Relaxed structures: amorphous Zn49In39Al12 oxide

A learned potential made each cell by melting and quenching, and DFT then relaxed it at 0 K.

A cell of the glass, with its volume free (Al5In17O54Zn21), relaxed in r2SCAN+rVV10:
97
Lattice="10.7774 0 0 0 10.7774 0 0 0 10.7774" pbc="T T T"
O 3.62 0.578 0.007
Zn 5.365 5.085 0.032
In 2.174 3.862 0.088
O 6.552 0.747 0.412
O 9.473 2.56 0.746
O 4.217 3.617 0.792
O 0.588 10.395 0.758
O 3.086 6.25 0.876
O 0.538 5.016 1.045
O 9.32 7.558 0.953
O 6.206 6.349 1.145
In 7.508 2.735 1.28
In 4.599 7.757 1.497
O 1.723 2.29 1.576
In 2.573 0.163 1.68
Zn 10.483 9.035 1.791
In 10.608 1.278 1.879
Al 5.999 0.232 2.049
Zn 1.628 6.489 2.107
O 2.883 8.899 2.067
Zn 9.958 4.266 2.229
O 7.936 4.533 2.27
O 5.918 9.304 2.385
O 4.488 1.039 2.593
Zn 4.393 3.05 2.624
O 7.202 1.302 2.823
Al 6.517 5.659 2.8
Zn 9.13 6.809 2.763
O 0.199 7.628 2.976
O 9.828 10.495 3.108
O 4.928 6.712 3.399
O 10.397 2.748 3.489
Zn 1.522 2.757 3.583
O 1.793 0.611 3.687
O 5.708 4.238 3.734
O 7.488 6.875 3.728
Zn 2.612 8.375 3.886
O 9.93 5.402 4.033
O 2.232 6.381 4.081
O 3.225 3.233 4.17
In 8.323 0.519 4.374
In 5.848 8.431 4.382
In 3.694 0.818 4.622
In 3.937 5.275 4.638
Zn 0.425 10.418 4.643
O 3.949 9.434 4.849
Zn 9.241 3.869 4.86
In 0.352 6.827 5.015
Zn 6.302 3.065 5.236
O 7.354 9.663 5.309
O 8.161 2.42 5.369
O 1.213 8.778 5.416
O 5.524 1.259 5.519
Zn 7.627 6.493 5.619
O 9.896 0.225 5.969
O 5.879 7.098 6.084
O 9.29 7.476 6.401
O 2.859 0.915 6.588
O 3.506 5.081 6.606
O 8.327 5.02 6.663
Zn 6.157 10.544 6.697
O 0.362 5.629 6.808
In 2.704 9.402 6.768
Zn 8.933 1.654 7.038
O 5.696 3.575 7.092
In 8.999 9.409 7.068
Zn 4.615 1.828 7.231
Al 9.576 6.019 7.444
O 4.726 9.442 7.424
Zn 2.034 5.931 7.519
O 7.807 0.207 7.734
Al 4.256 4.446 8.044
In 5.208 7.478 8.01
O 2.962 7.564 8.002
Zn 2.075 1.516 8.323
In 7.278 4.182 8.347
O 8.922 2.945 8.375
O 1.983 10.279 8.633
O 5.398 0.757 8.709
O 3.73 2.878 8.715
O 5.536 5.525 8.846
O 6.723 8.661 9.088
O 9.598 9.139 9.064
O 9.144 6.038 9.162
O 2.864 5.263 9.258
O 1.132 2.711 9.433
In 4.009 9.985 9.359
Zn 7.029 10.665 9.46
Zn 0.619 9.417 9.733
Zn 10.109 2.751 9.755
Al 2.788 6.966 9.95
In 8.242 7.806 10.039
O 1.147 7.57 10.134
O 4.214 8.087 10.179
In 4.971 2.08 10.27
O 6.625 3.502 10.302
Zn 10.572 6.321 10.598

A cell of the glass, with its volume free (Al5In17O55Zn22), relaxed in r2SCAN+rVV10:
99
Lattice="10.939 0 0 0 10.939 0 0 0 10.939" pbc="T T T"
O 9.383 1.242 0.014
Zn 4.31 4.512 0.205
O 4.948 6.331 0.165
O 7.599 8.698 0.205
In 3.254 7.471 0.42
O 1.153 0.78 0.624
O 2.719 3.326 0.572
In 6.832 6.862 0.629
Zn 10.603 8.006 0.649
In 7.493 1.817 0.899
Zn 9.111 4.638 1.052
In 4.76 10.791 1.078
O 1.606 8.54 1.2
O 2.193 5.839 1.322
In 10.345 0.479 1.761
O 9.976 9.342 1.804
O 7.799 3.635 1.906
O 9.827 6.26 1.868
O 5.482 1.835 2.091
Zn 3.647 2.684 2.245
In 7.91 9.445 2.2
O 4.504 4.565 2.329
O 3.188 10.824 2.408
O 8.178 0.6 2.471
Zn 0.71 6.335 2.533
O 7.064 7.208 2.693
O 5.884 9.823 2.733
Al 3.307 5.757 2.774
O 3.878 7.437 2.782
Zn 2.625 9.019 2.837
Zn 6.212 3.832 2.865
O 0.311 0.387 3.62
In 8.901 6.887 3.695
Zn 5.539 8.076 3.685
In 6.176 0.735 3.822
O 2.688 2.624 3.869
O 2.008 5.526 3.94
O 0.05 7.368 4.065
In 2.337 0.603 4.26
O 8.68 8.948 4.279
In 10.837 9.443 4.408
O 6.008 3.316 4.676
O 2.127 9.381 4.698
Zn 1.647 3.847 4.83
O 4.395 0.783 5.004
O 8.489 5.695 5.334
O 7.42 0.452 5.39
Zn 4.325 2.75 5.445
Zn 1.117 6.522 5.504
O 5.333 8.114 5.613
Zn 6.931 4.573 5.755
Zn 3.414 8.536 5.934
O 0.284 3.914 6.163
In 8.352 9.797 6.294
O 3.253 4.002 6.414
O 10.402 10.042 6.375
O 1.957 1.19 6.495
O 2.562 6.941 6.711
Zn 6.85 1.509 6.816
Al 9.106 6.506 6.809
Zn 3.81 0.402 6.88
O 10.74 7.07 6.887
Zn 9.54 3.445 6.953
O 7.932 7.826 6.999
O 7.602 3.266 7.076
Al 6.186 7.563 7.064
O 5.891 5.799 7.292
O 5.063 1.704 7.49
In 1.694 3.166 7.554
O 3.397 9.659 7.586
In 0.558 0.219 7.735
In 3.756 5.488 7.903
O 8.98 5.227 8.012
O 10.041 1.84 8.081
O 7.662 10.734 8.106
In 1.182 7.639 8.357
O 5.741 8.433 8.548
In 7.028 4.526 8.81
O 1.97 4.823 8.856
Al 4.087 8.833 8.946
Zn 8.488 1.186 9.097
O 0.924 9.63 9.102
O 1.459 1.914 9.194
O 3.16 7.317 9.205
O 4.954 4.079 9.356
In 5.332 1.911 9.486
Zn 6.996 9.654 9.591
Zn 9.79 5.709 9.659
O 7.304 2.646 9.812
Zn 10.607 2.403 9.963
O 0.184 6.949 10.108
O 3.798 1.073 10.512
O 7.942 5.533 10.479
O 3.882 9.38 10.634
O 6.364 0.308 10.7
Al 2.276 1.822 10.739
Zn 1.438 4.839 10.712
O 10.545 4.142 10.752
Zn 1.73 10.015 10.828

A cell of the glass, with its volume free (Al6In18O58Zn22), relaxed in r2SCAN+rVV10:
104
Lattice="10.8467 0 0 0 10.8467 0 0 0 10.8467" pbc="T T T"
In 6.817 10.449 0.035
O 8.711 4.174 0.172
O 0.89 4.321 0.331
O 10.408 1.83 0.424
Zn 1.841 9.469 0.571
O 7.044 1.718 0.749
O 1.753 7.341 0.67
O 3.714 5.059 0.885
O 4.494 7.456 0.922
O 7.096 6.215 0.967
Al 3.134 1.456 1.119
O 8.705 9.97 1.215
Zn 10.082 8.652 1.437
O 3.122 10.622 1.442
Al 0.263 3.096 1.548
O 4.643 2.287 1.557
Zn 0.616 5.775 1.642
Al 3.082 6.678 1.748
Zn 9.3 0.923 1.799
O 6.015 9.531 1.842
O 1.951 2.386 2.087
In 8.133 4.77 2.14
Zn 6.116 7.523 2.06
Al 6.277 1.939 2.434
Zn 3.447 3.821 2.432
O 10.219 4.457 2.527
O 0.656 9.799 2.492
Zn 4.195 9.573 2.602
O 10.643 7.235 2.688
O 2.21 5.43 2.862
Zn 7.591 9.949 2.9
O 10.431 2.094 2.995
O 7.834 1.037 3.087
O 6.764 3.558 3.142
O 2.976 7.934 3.079
In 1.021 0.749 3.497
O 5.588 6.579 3.736
O 8.377 5.973 3.909
O 5.57 1.308 3.992
Al 10.018 6.439 4.136
In 1.199 8.467 4.068
Zn 10.282 3.466 4.433
O 3.9 3.814 4.385
Zn 5.694 4.688 4.426
O 7.657 8.962 4.478
O 4.42 9.543 4.505
O 2.595 0.793 4.793
Zn 4.156 7.508 4.811
In 2.094 4.836 4.905
O 10.475 0.138 5.047
In 7.416 1.894 4.976
O 0.034 5.295 5.171
In 7.143 7.014 5.227
O 10.349 7.844 5.235
In 4.197 1.993 5.385
Zn 6.035 9.869 5.507
Al 3.293 10.258 5.65
O 9.006 2.917 5.788
O 3.011 6.371 5.848
O 1.083 3.036 5.854
In 9.118 9.559 5.9
O 2.023 9.133 5.962
O 6.619 5.127 6.183
O 7.457 0.152 6.271
O 5.574 8.067 6.274
O 5.808 2.583 6.545
In 0.146 1.187 6.729
O 4.39 0.194 6.8
Zn 8.239 4.249 6.994
O 8.279 7.773 7.012
Zn 10.135 7.027 7.103
In 0.38 4.098 7.569
O 10.209 9.991 7.632
Zn 2.902 6.461 7.736
O 1.789 0.645 7.913
In 6.64 1.09 7.938
Zn 5.856 4.176 7.853
O 9.599 5.314 8.016
In 1.384 9.404 8.046
O 0.993 7.315 8.112
In 6.345 7.613 8.089
O 2.176 4.698 8.294
O 10.525 2.33 8.493
O 7.5 2.991 8.464
Zn 3.598 0.462 8.746
O 4.361 6.865 8.908
O 6.847 5.787 8.975
O 8.186 0.338 9.392
O 4.825 3.91 9.519
O 2.962 9.552 9.481
Zn 9.498 9.734 9.49
O 5.354 0.774 9.55
Zn 0.842 1.127 9.775
O 6.292 8.786 9.766
In 8.841 2.382 9.935
In 8.613 5.953 10.005
Zn 0.722 7.181 9.965
In 2.698 3.993 10.142
Zn 4.357 8.502 10.104
O 0.443 10.025 10.179
O 2.672 1.859 10.305
O 9.714 7.681 10.397
Zn 5.568 2.477 10.533
In 5.346 5.787 10.539

A cell of the glass, with its volume free (Al5In17O55Zn22), relaxed in r2SCAN+rVV10:
99
Lattice="10.7705 0 0 0 10.7705 0 0 0 10.7705" pbc="T T T"
O 6.463 8.856 0.004
In 0.01 0.841 0.052
In 2.829 9.86 0.162
Zn 7.736 10.45 0.179
In 2.968 3.453 0.326
O 3.089 5.489 0.446
O 7.102 1.387 0.747
Zn 8.316 2.773 0.689
O 1.527 8.05 0.663
O 8.914 7.39 1.135
Zn 5.084 5.625 1.307
Zn 9.942 5.663 1.314
O 1.508 0.063 1.365
In 5.323 1.833 1.56
O 8.809 4.189 1.795
Zn 5.579 8.781 1.765
O 4.485 10.425 1.912
O 10.151 1.508 2.032
O 4.257 7.345 2.01
O 3.258 2.549 2.2
In 2.192 6.676 2.17
O 8.327 10.015 2.19
O 5.821 3.988 2.29
Al 8.312 8.312 2.535
O 0.46 5.704 2.809
In 1.547 1.386 2.873
Al 9.102 0.514 3.11
Zn 10.025 3.287 3.054
O 6.718 7.816 3.113
Zn 7.508 3.877 3.402
O 3.379 5.323 3.517
Al 4.403 0.004 3.644
O 5.327 1.483 3.786
O 8.114 1.796 3.776
In 4.582 3.593 3.921
O 9.328 8.041 3.918
O 0.784 2.817 4.125
In 4.483 7.224 4.074
O 2.766 0.418 4.284
Zn 1.891 4.4 4.382
O 2.371 7.636 4.424
O 10.183 10.587 4.4
O 9.155 4.3 4.527
In 10.027 6.193 4.545
O 4.695 9.363 4.647
Zn 2.411 9.391 5.041
O 6.372 3.772 5.112
Zn 7.191 7.745 5.192
Al 9.723 9.11 5.383
In 6.913 1.759 5.496
O 3.322 3.437 5.559
O 0.773 5.188 5.749
O 5.569 6.759 5.691
O 7.981 9.343 5.899
O 10.761 7.708 5.981
Zn 10.35 0.816 6.089
In 3.028 1.469 6.232
In 10.267 3.536 6.22
O 8.32 6.337 6.173
Zn 1.794 6.815 6.197
Zn 6.783 5.135 6.429
O 5.259 0.933 6.583
O 8.797 1.929 6.575
Zn 4.923 9.781 6.55
O 2.75 10.105 6.798
O 0.937 1.967 6.862
O 10.181 9.932 7.073
Zn 3.76 4.316 7.296
Zn 4.833 6.976 7.558
O 2.937 6.209 7.652
In 9.861 6.596 7.665
O 5.418 5.176 7.865
O 5.717 8.685 7.912
Zn 1.165 9.59 7.916
O 9.893 4.564 7.985
In 8.25 9.516 7.988
O 3.444 2.508 8.115
O 6.757 2.964 8.325
Zn 8.336 1.907 8.492
O 0.73 7.803 8.647
Zn 1.722 1.793 8.676
In 5.315 1.543 8.769
O 7.226 0.244 8.884
O 8.662 7.695 8.992
O 1.479 0.011 9.431
Zn 6.135 4.322 9.488
Al 5.219 9.166 9.534
Zn 10.553 4.026 9.702
In 2.264 6.74 9.685
O 4.491 10.738 9.821
O 3.768 8.224 9.867
O 9.479 2.349 9.961
O 9.532 10.028 10.241
O 1.228 2.778 10.31
O 0.142 5.815 10.399
Zn 7.469 7.147 10.446
O 4.853 2.89 10.501
In 10.372 8.132 10.48
O 6.417 5.666 10.733

A cell of the glass, with its volume free (Al5In17O54Zn21), relaxed in r2SCAN+rVV10:
97
Lattice="10.6882 0 0 0 10.6882 0 0 0 10.6882" pbc="T T T"
In 6.52 4.805 0.187
O 8.476 9.208 0.2
Al 6.762 9.698 0.346
O 10.477 6.527 0.372
O 0.419 9.423 0.71
O 2.838 6.753 0.778
O 5.729 8.408 0.888
O 7.859 6.245 1.197
Al 6.115 2.04 1.33
Zn 3.097 3.189 1.319
O 6.547 0.373 1.428
O 10.009 3.671 1.553
In 1.242 0.49 1.673
In 1.618 8.036 1.788
O 5.338 5.454 1.853
O 1.825 4.716 2.074
In 9.449 9.233 2.109
O 4.728 2.631 2.243
O 7.338 2.995 2.188
In 9.621 5.686 2.165
In 6.473 7.225 2.489
O 9.92 0.517 2.587
Zn 9.055 2.29 2.62
Zn 3.422 5.748 2.623
O 2.489 9.768 2.613
O 2.18 2.044 2.672
O 10.562 7.616 2.91
Zn 0.754 3.39 2.99
O 7.702 8.834 3.087
Zn 6.55 10.454 3.308
In 6.05 4.127 3.44
O 2.548 7.239 3.723
In 3.886 1.825 4.018
O 7.18 5.805 4.139
O 4.88 0.06 4.182
O 9.774 5.438 4.226
O 5.474 8.06 4.197
O 10.256 2.504 4.322
O 4.255 4.951 4.271
In 3.609 9.061 4.292
Zn 9.751 0.59 4.64
In 0.792 6.57 4.65
O 7.822 0.132 4.853
O 5.753 2.759 5.002
Zn 5.356 6.405 5.137
Zn 7.335 8.837 5.198
Al 8.501 5.972 5.456
O 2.633 1.886 5.65
O 0.091 9.999 5.583
Zn 0.909 2.95 5.659
O 1.459 4.796 5.786
Zn 6.825 1.343 5.859
O 8.816 7.732 5.859
Zn 3.334 4.926 5.989
O 3.134 9.487 6.337
Zn 6.226 3.87 6.628
O 3.971 6.728 6.575
O 0.632 7.355 6.572
O 6.825 5.735 6.661
Al 10.154 8.767 6.734
In 1.568 0.234 6.801
O 9.396 5.088 6.846
O 6.284 8.885 7.003
Zn 3.853 2.189 7.224
O 7.722 2.679 7.155
O 0.43 1.988 7.334
O 5.585 1.184 7.395
O 4.396 3.987 7.363
Zn 0.565 5.367 7.534
Zn 9.55 3.102 7.613
In 2.382 7.865 7.691
In 5.568 7.011 7.903
O 9.055 9.649 7.896
In 4.588 10.141 7.881
O 0.832 9.373 8.17
O 2.945 0.905 8.343
Zn 8.195 5.572 8.256
Al 7.498 9.073 8.292
O 2.092 5.992 8.669
In 7.005 1.745 8.936
O 7.614 7.388 8.894
O 4.091 8.393 8.891
Zn 3.709 4.779 8.984
Zn 1.565 2.345 9.122
O 0.198 3.999 9.108
O 6.514 10.179 9.341
O 8.076 4.292 9.641
O 5.186 5.868 9.625
In 10.238 10.427 9.626
O 8.885 1.431 9.694
O 2.749 3.628 10.205
O 5.899 2.711 10.426
Zn 9.615 3.114 10.396
O 0.744 1.304 10.52
Zn 8.806 7.274 10.452
In 1.352 5.269 10.579
Zn 4.364 7.486 10.626

A cell of the glass, with its volume free (Al5In17O54Zn21), relaxed in r2SCAN+rVV10:
97
Lattice="10.7555 0 0 0 10.7555 0 0 0 10.7555" pbc="T T T"
O 9.158 0.741 0.183
O 4.865 2.69 0.156
O 8.673 8.304 0.179
Zn 0.275 1.419 0.548
Zn 3.195 1.782 0.474
O 3.582 5.49 0.489
O 0.586 6.114 0.513
Zn 9.258 6.567 0.713
O 5.405 7.844 0.652
O 3.748 10.647 0.893
O 0.09 3.246 1.183
Al 4.071 6.919 1.369
O 2.571 7.846 1.351
Zn 1.995 9.702 1.397
Zn 8.428 1.905 1.547
In 9.556 9.714 1.484
O 7.595 3.533 1.587
Zn 5.76 2.841 1.805
O 0.555 0.107 1.923
Zn 1.201 6.702 2.279
Zn 6.355 8.272 2.254
O 3.009 2.273 2.366
O 8.719 6.097 2.513
O 10.643 8.116 2.531
Zn 1.366 3.247 2.618
O 8.773 0.595 2.944
O 5.962 1.262 2.998
In 4.018 0.47 3.057
O 4.376 6.747 3.105
O 8.038 8.736 3.059
O 1.745 5.11 3.303
O 5.471 3.942 3.438
In 7.517 4.664 3.387
Al 9.277 7.495 3.436
O 5.329 9.441 3.48
Zn 3.789 4.937 3.566
O 2.496 9.886 3.56
Zn 7.128 10.471 3.759
Zn 0.762 10.739 3.873
Zn 9.512 1.878 4.183
O 0.658 2.099 4.185
In 3.698 8.341 4.345
O 8.105 3.025 4.718
In 5.83 2.276 4.858
Zn 0.989 5.92 4.957
O 6.943 5.885 5.013
O 9.945 6.904 4.965
O 3.812 1.399 5.102
O 10.435 10.066 5.276
In 2.17 2.906 5.367
O 3.616 4.446 5.481
O 2.087 7.481 5.483
O 7.033 0.511 5.696
Zn 5.458 5.233 6.014
Zn 0.393 8.451 6.123
O 4.222 9.225 6.246
Zn 8.803 10.262 6.159
O 1.083 4.585 6.394
In 8.288 6.676 6.367
O 7.665 8.676 6.41
O 5.936 3.381 6.614
Zn 7.933 3.149 6.658
In 3.169 0.259 6.801
In 6.065 9.856 6.973
O 2.185 2.046 7.251
O 8.864 4.718 7.268
O 4.566 6.414 7.335
Zn 3.009 7.96 7.327
O 1.692 9.642 7.385
In 2.968 5.01 7.457
O 10.006 7.504 7.637
In 10.675 5.497 7.97
O 4.771 0.515 8.235
O 9.051 10.282 8.193
Zn 5.317 2.435 8.286
O 1.779 6.54 8.295
O 10.465 1.678 8.401
O 7.402 6.643 8.397
O 7.38 2.568 8.622
Al 1.252 2.44 8.675
O 3.845 3.719 8.782
In 0.368 10.433 8.751
In 8.431 8.43 8.885
O 6.327 9.126 8.983
Zn 8.669 1.265 9.107
In 7.668 4.609 9.145
O 0.969 4.067 9.25
In 5.485 7.06 9.192
O 3.651 8.262 9.282
O 1.766 1.398 10.013
O 5.933 5.177 10.049
In 4.714 9.908 10.036
O 9.389 5.125 10.081
In 1.798 7.477 10.132
Al 4.458 4.294 10.332
O 0.742 9.257 10.396
Al 0.149 4.498 10.749
